Relaxed structures from a DFT study of GaMe3 adsorbed on amorphous SiO2 with 4.1 OH per nm²

They can include metastable forms and reference structures, such as a clean host or a free molecule. Learned potentials proposed many of the starting structures, and made any amorphous part.

A slab (C3GaH21O60Si29), relaxed in r2SCAN+rVV10 with the first 34 atoms held:
114
Lattice="12.0481 0 0 -0.1842 12.0409 0 0 0 32" pbc="T T F"
H 6.495 8.504 5
H 1.397 2.37 5.221
H 5.891 4.253 5.189
H 11.44 11.547 5.236
O 0.269 11.591 5.618
O 0.771 2.226 5.933
O 8.161 3.645 6.092
H 10.633 4.226 6.212
Si 6.606 3.958 6.436
Si 6.571 8.685 6.449
Si 0.771 0.764 6.654
O 7.192 10.182 6.744
H 2.94 4.14 6.884
Si 9.444 3.98 7.027
O 5.941 2.668 7.147
O 7.549 7.546 7.092
O 5.076 8.57 7.086
O 2.237 0.405 7.21
O 6.488 5.182 7.481
O 9.145 0.083 7.704
O 11.695 0.874 7.784
O 9.067 5.368 7.81
O 3.884 10.753 7.875
O 9.703 2.679 7.951
Si 7.654 6.183 7.968
Si 7.948 10.878 8
Si 3.326 0.06 8.346
Si 10.2 1.178 8.301
Si 4.285 9.267 8.312
O 8.806 9.659 8.647
O 2.967 8.441 8.835
O 6.863 11.426 9.101
O 5.329 9.28 9.562
O 2.308 11.819 9.685
Si 3.011 4.3 8.329
O 3.015 5.895 8.463
O 4.469 1.163 8.658
Si 5.358 2.516 8.661
O 4.378 3.747 8.986
O 1.801 3.607 9.155
O 7.311 6.463 9.517
Si 2.856 7.024 9.575
O 6.528 2.624 9.784
O 10.349 1.097 9.9
Si 9.185 9.477 10.221
O 1.411 6.8 10.283
O 11.724 3.293 10.538
O 10.664 10.018 10.501
O 4.135 7.035 10.585
O 9.035 3.181 10.723
Si 1.29 3.321 10.668
O 9.005 7.968 10.746
Si 7.103 11.504 10.705
Si 10.446 2.377 10.904
Si 4.981 8.395 10.921
O 7.948 0.876 11.046
Si 7.604 2.454 10.983
Si 7.674 7.063 10.965
Si 1.997 0.292 11.133
O 8.157 10.358 11.111
O 1.947 1.926 11.21
O 0.316 11.811 11.361
O 6.414 7.943 11.526
O 1.686 4.583 11.648
Si 1.17 6.131 11.743
O 5.864 11.328 11.735
Si 11.401 10.613 11.81
O 4.005 9.255 11.88
O 8.003 5.902 12.02
O 11.705 6.162 12.341
O 2.747 11.615 12.252
O 10.737 1.83 12.382
O 0.215 9.359 12.361
O 7.093 2.828 12.471
O 1.933 7.186 12.736
O 10.33 11.252 12.872
Si 3.366 10.286 12.955
O 9.375 4.169 13.439
Si 1.14 8.484 13.362
Si 5.909 11.391 13.38
Si 10.28 0.738 13.469
Si 8.608 5.597 13.485
H 7.963 10.437 13.476
O 8.722 1.019 13.796
Si 7.376 1.955 13.84
O 6.18 0.856 13.892
Si 11.28 6.515 13.893
O 9.685 6.763 13.902
O 2.278 9.502 13.88
O 4.548 10.751 13.94
O 7.129 10.452 13.964
H 10.064 4.036 14.103
O 0.086 7.811 14.411
O 7.421 5.508 14.588
O 11.238 0.977 14.748
O 11.549 5.242 14.873
H 7.272 3.809 15.097
H 7.193 6.297 15.106
O 7.298 2.839 15.167
H 0.37 5.093 15.249
H 6.387 8.025 15.278
H 11.088 0.406 15.509
H 9.836 10.471 15.483
H 8.089 7.762 15.806
C 7.124 8.201 16.067
Ga 7.377 10.158 16.213
C 9.244 10.795 16.344
H 9.248 11.885 16.427
H 6.258 0.312 16.617
H 4.952 10.981 16.591
C 5.946 11.307 16.898
H 6.763 7.753 16.994
H 9.723 10.383 17.236
H 5.987 11.259 17.991

A slab (C3GaH21O60Si29), relaxed in r2SCAN+rVV10 with the first 34 atoms held:
114
Lattice="12.0481 0 0 -0.1842 12.0409 0 0 0 32" pbc="T T F"
H 6.495 8.504 5
H 1.397 2.37 5.221
H 5.891 4.253 5.189
H 11.44 11.547 5.236
O 0.269 11.591 5.618
O 0.771 2.226 5.933
O 8.161 3.645 6.092
H 10.633 4.226 6.212
Si 6.606 3.958 6.436
Si 6.571 8.685 6.449
Si 0.771 0.764 6.654
O 7.192 10.182 6.744
H 2.94 4.14 6.884
Si 9.444 3.98 7.027
O 5.941 2.668 7.147
O 7.549 7.546 7.092
O 5.076 8.57 7.086
O 2.237 0.405 7.21
O 6.488 5.182 7.481
O 9.145 0.083 7.704
O 11.695 0.874 7.784
O 9.067 5.368 7.81
O 3.884 10.753 7.875
O 9.703 2.679 7.951
Si 7.654 6.183 7.968
Si 7.948 10.878 8
Si 3.326 0.06 8.346
Si 10.2 1.178 8.301
Si 4.285 9.267 8.312
O 8.806 9.659 8.647
O 2.967 8.441 8.835
O 6.863 11.426 9.101
O 5.329 9.28 9.562
O 2.308 11.819 9.685
Si 3.014 4.296 8.331
O 3.008 5.892 8.46
O 4.471 1.165 8.661
Si 5.365 2.516 8.667
O 4.385 3.749 8.988
O 1.808 3.593 9.159
O 7.316 6.418 9.534
Si 2.851 7.02 9.573
O 6.535 2.627 9.8
O 10.348 1.086 9.902
Si 9.203 9.467 10.211
O 1.409 6.788 10.284
O 10.697 9.977 10.479
O 11.732 3.266 10.553
O 4.136 7.028 10.576
Si 1.299 3.308 10.674
O 8.999 7.955 10.712
Si 7.111 11.484 10.704
O 9.053 3.172 10.779
Si 10.461 2.347 10.923
Si 4.96 8.403 10.911
O 7.955 0.861 11.045
Si 7.615 2.436 10.996
Si 7.651 7.083 10.962
Si 2.016 0.281 11.143
O 8.192 10.363 11.098
O 1.953 1.914 11.22
O 0.342 11.775 11.369
O 6.408 8.002 11.489
O 1.685 4.572 11.65
Si 1.176 6.122 11.75
O 5.872 11.307 11.728
O 3.964 9.257 11.847
Si 11.435 10.56 11.793
O 7.926 6.043 12.165
O 11.71 6.154 12.349
O 0.239 9.302 12.348
O 2.776 11.627 12.267
O 10.737 1.805 12.41
O 7.133 2.773 12.509
O 1.967 7.167 12.725
O 10.356 11.202 12.841
Si 3.376 10.28 12.957
Si 1.18 8.458 13.367
Si 5.963 11.266 13.38
Si 10.325 0.659 13.476
H 8.04 10.423 13.55
Si 8.233 6.465 13.717
O 9.695 7.189 13.728
O 8.772 0.969 13.818
Si 7.397 1.84 13.83
Si 11.194 6.629 13.835
O 6.24 0.73 13.934
O 2.287 9.504 13.881
O 7.145 10.26 13.868
O 4.583 10.672 13.938
H 7.035 8.34 14.159
O 7.106 7.395 14.365
O 0.152 7.771 14.425
O 8.355 5.104 14.614
O 11.257 0.687 14.786
O 11.101 5.353 14.844
H 7.56 3.756 14.954
H 9.24 4.975 14.996
O 7.319 2.806 15.128
H 11.86 5.026 15.329
H 11.06 1.317 15.488
H 10.163 2.99 15.759
H 8.195 11.872 16.344
H 6.706 0.119 16.842
C 9.949 2.9 16.83
C 7.749 0.347 17.071
Ga 8.07 2.287 17.136
H 10.667 2.201 17.274
H 10.145 3.88 17.273
H 6.968 4.526 17.731
H 5.847 3.196 18.05
C 6.891 3.507 18.117
H 7.781 11.953 18.05
H 7.16 3.541 19.176

A slab (C3GaH21O60Si29), relaxed in r2SCAN+rVV10 with the first 34 atoms held:
114
Lattice="12.0481 0 0 -0.1842 12.0409 0 0 0 32" pbc="T T F"
H 6.495 8.504 5
H 1.397 2.37 5.221
H 5.891 4.253 5.189
H 11.44 11.547 5.236
O 0.269 11.591 5.618
O 0.771 2.226 5.933
O 8.161 3.645 6.092
H 10.633 4.226 6.212
Si 6.606 3.958 6.436
Si 6.571 8.685 6.449
Si 0.771 0.764 6.654
O 7.192 10.182 6.744
H 2.94 4.14 6.884
Si 9.444 3.98 7.027
O 5.941 2.668 7.147
O 7.549 7.546 7.092
O 5.076 8.57 7.086
O 2.237 0.405 7.21
O 6.488 5.182 7.481
O 9.145 0.083 7.704
O 11.695 0.874 7.784
O 9.067 5.368 7.81
O 3.884 10.753 7.875
O 9.703 2.679 7.951
Si 7.654 6.183 7.968
Si 7.948 10.878 8
Si 3.326 0.06 8.346
Si 10.2 1.178 8.301
Si 4.285 9.267 8.312
O 8.806 9.659 8.647
O 2.967 8.441 8.835
O 6.863 11.426 9.101
O 5.329 9.28 9.562
O 2.308 11.819 9.685
Si 3.014 4.296 8.332
O 3.008 5.892 8.464
O 4.472 1.165 8.661
Si 5.365 2.516 8.667
O 4.385 3.748 8.987
O 1.809 3.594 9.162
O 7.318 6.418 9.535
Si 2.849 7.022 9.576
O 6.535 2.627 9.8
O 10.348 1.089 9.902
Si 9.202 9.469 10.212
O 1.409 6.788 10.289
O 10.694 9.98 10.486
O 11.733 3.268 10.556
O 4.135 7.031 10.579
Si 1.3 3.31 10.676
O 8.999 7.956 10.713
Si 7.11 11.486 10.705
O 9.053 3.174 10.779
Si 10.46 2.349 10.923
Si 4.96 8.404 10.912
O 7.957 0.863 11.046
Si 7.616 2.438 10.996
Si 7.651 7.083 10.963
Si 2.015 0.281 11.144
O 8.19 10.364 11.099
O 1.954 1.914 11.221
O 0.34 11.777 11.37
O 6.408 8.002 11.489
O 1.688 4.572 11.653
O 5.872 11.313 11.73
Si 1.179 6.123 11.756
Si 11.434 10.563 11.799
O 3.969 9.26 11.852
O 7.928 6.045 12.167
O 2.775 11.627 12.268
O 10.733 1.808 12.411
O 11.715 6.149 12.363
O 0.241 9.307 12.353
O 7.132 2.776 12.509
O 1.968 7.17 12.729
O 10.358 11.207 12.849
Si 3.376 10.282 12.96
Si 1.181 8.461 13.371
Si 5.963 11.272 13.381
Si 10.322 0.665 13.481
H 8.035 10.418 13.525
Si 8.235 6.468 13.719
O 9.698 7.191 13.732
O 8.77 0.976 13.823
Si 7.395 1.846 13.833
Si 11.196 6.63 13.846
O 6.239 0.736 13.936
O 2.29 9.505 13.885
O 7.146 10.266 13.866
O 4.582 10.68 13.942
H 7.036 8.344 14.161
O 7.109 7.399 14.367
O 0.154 7.776 14.431
O 8.355 5.106 14.615
O 11.253 0.703 14.791
O 11.097 5.364 14.867
H 7.56 3.764 14.95
H 9.239 4.975 15
O 7.311 2.817 15.128
H 11.855 5.023 15.344
H 11.053 1.338 15.488
H 10.146 2.995 15.775
H 8.111 11.883 16.377
C 9.934 2.885 16.845
H 6.625 0.177 16.858
C 7.671 0.379 17.095
Ga 8.039 2.311 17.146
H 10.634 2.159 17.27
H 10.155 3.849 17.311
H 6.987 4.583 17.711
H 5.839 3.283 18.062
C 6.89 3.572 18.115
H 7.683 11.987 18.079
H 7.17 3.617 19.17

A slab (C3GaH21O60Si29), relaxed in r2SCAN+rVV10 with the first 34 atoms held:
114
Lattice="12.0481 0 0 -0.1842 12.0409 0 0 0 32" pbc="T T F"
H 6.495 8.504 5
H 1.397 2.37 5.221
H 5.891 4.253 5.189
H 11.44 11.547 5.236
O 0.269 11.591 5.618
O 0.771 2.226 5.933
O 8.161 3.645 6.092
H 10.633 4.226 6.212
Si 6.606 3.958 6.436
Si 6.571 8.685 6.449
Si 0.771 0.764 6.654
O 7.192 10.182 6.744
H 2.94 4.14 6.884
Si 9.444 3.98 7.027
O 5.941 2.668 7.147
O 7.549 7.546 7.092
O 5.076 8.57 7.086
O 2.237 0.405 7.21
O 6.488 5.182 7.481
O 9.145 0.083 7.704
O 11.695 0.874 7.784
O 9.067 5.368 7.81
O 3.884 10.753 7.875
O 9.703 2.679 7.951
Si 7.654 6.183 7.968
Si 7.948 10.878 8
Si 3.326 0.06 8.346
Si 10.2 1.178 8.301
Si 4.285 9.267 8.312
O 8.806 9.659 8.647
O 2.967 8.441 8.835
O 6.863 11.426 9.101
O 5.329 9.28 9.562
O 2.308 11.819 9.685
Si 3.01 4.299 8.33
O 3.014 5.894 8.466
O 4.47 1.163 8.658
Si 5.359 2.516 8.662
O 4.378 3.746 8.986
O 1.8 3.606 9.158
O 7.311 6.464 9.518
Si 2.855 7.024 9.576
O 6.53 2.623 9.784
O 10.349 1.096 9.901
Si 9.184 9.477 10.22
O 1.412 6.802 10.287
O 11.725 3.286 10.548
O 10.666 10.013 10.491
O 4.135 7.035 10.585
O 9.038 3.178 10.729
Si 1.291 3.321 10.672
O 9.002 7.969 10.75
Si 7.1 11.507 10.702
Si 10.447 2.371 10.913
Si 4.979 8.396 10.921
O 7.951 0.876 11.046
Si 7.605 2.454 10.986
Si 7.672 7.063 10.966
Si 2 0.292 11.134
O 8.153 10.359 11.111
O 1.952 1.926 11.212
O 0.317 11.812 11.358
O 6.413 7.946 11.528
O 1.684 4.584 11.65
Si 1.169 6.132 11.747
O 5.851 11.34 11.718
Si 11.404 10.609 11.798
O 4.004 9.255 11.879
O 7.995 5.907 12.027
O 11.702 6.168 12.341
O 2.749 11.615 12.254
O 10.733 1.821 12.392
O 0.223 9.359 12.35
O 7.092 2.826 12.473
O 1.934 7.186 12.74
O 10.319 11.24 12.849
Si 3.368 10.286 12.957
H 7.936 10.383 13.333
O 9.379 4.178 13.443
Si 1.141 8.486 13.36
Si 5.909 11.394 13.364
Si 10.268 0.716 13.465
Si 8.608 5.603 13.49
O 8.714 1.013 13.793
Si 7.373 1.951 13.842
O 6.175 0.854 13.89
Si 11.275 6.526 13.892
O 9.68 6.775 13.897
O 2.278 9.505 13.88
O 7.152 10.455 13.895
O 4.556 10.746 13.938
H 10.061 4.037 14.113
O 0.083 7.821 14.408
O 7.431 5.489 14.6
O 11.214 0.917 14.76
O 11.552 5.256 14.873
H 6.516 8.006 14.895
H 7.05 6.28 15.011
H 7.268 3.804 15.096
H 9.888 10.084 15.138
O 7.303 2.835 15.168
H 0.359 5.141 15.29
H 11.14 0.26 15.458
C 6.682 8.203 15.959
Ga 7.457 10.025 16.078
C 9.431 10.172 16.127
H 7.381 7.48 16.39
H 5.723 8.112 16.47
H 5.347 11.476 16.48
H 9.713 11.13 16.576
H 6.989 0.415 16.692
H 9.864 9.382 16.745
C 6.374 11.467 16.849
H 6.323 11.301 17.93
